Relaxed crystal structures

ScVB4 (Pmmm), relaxed in r2SCAN:
{"group": "Pmmm", "cell": {"a": 3.044, "b": 5.275, "c": 3.309}, "sites": [["Sc", "1a", 0, 0, 0], ["V", "1f", 0.5, 0.5, 0], ["B", "2n", 0, 0.3388, 0.5], ["B", "2p", 0.5, 0.1747, 0.5]]}

VB4 (Immm), relaxed in r2SCAN:
{"group": "Immm", "cell": {"a": 4.852, "b": 5.561, "c": 2.901}, "sites": [["V", "2a", 0, 0, 0], ["B", "8n", 0.1956, 0.3403, 0]]}

V3B4 (Immm), relaxed in r2SCAN:
{"group": "Immm", "cell": {"a": 3.026, "b": 13.155, "c": 2.967}, "sites": [["V", "2c", 0.5, 0.5, 0], ["V", "4g", 0, 0.1875, 0], ["B", "4g", 0, 0.3633, 0], ["B", "4h", 0, 0.4344, 0.5]]}

VB3 (P6/mmm), relaxed in r2SCAN:
{"group": "P6/mmm", "cell": {"a": 5.132, "c": 2.969}, "sites": [["V", "2c", "1/3", "2/3", 0], ["B", "6k", 0.3307, 0, 0.5]]}

VB2 (I41/amd), relaxed in r2SCAN:
{"group": "I4_1/amd", "origin": 1, "cell": {"a": 2.997, "c": 10.351}, "sites": [["V", "4a", 0, 0, 0], ["B", "8e", 0, 0, 0.4169]]}
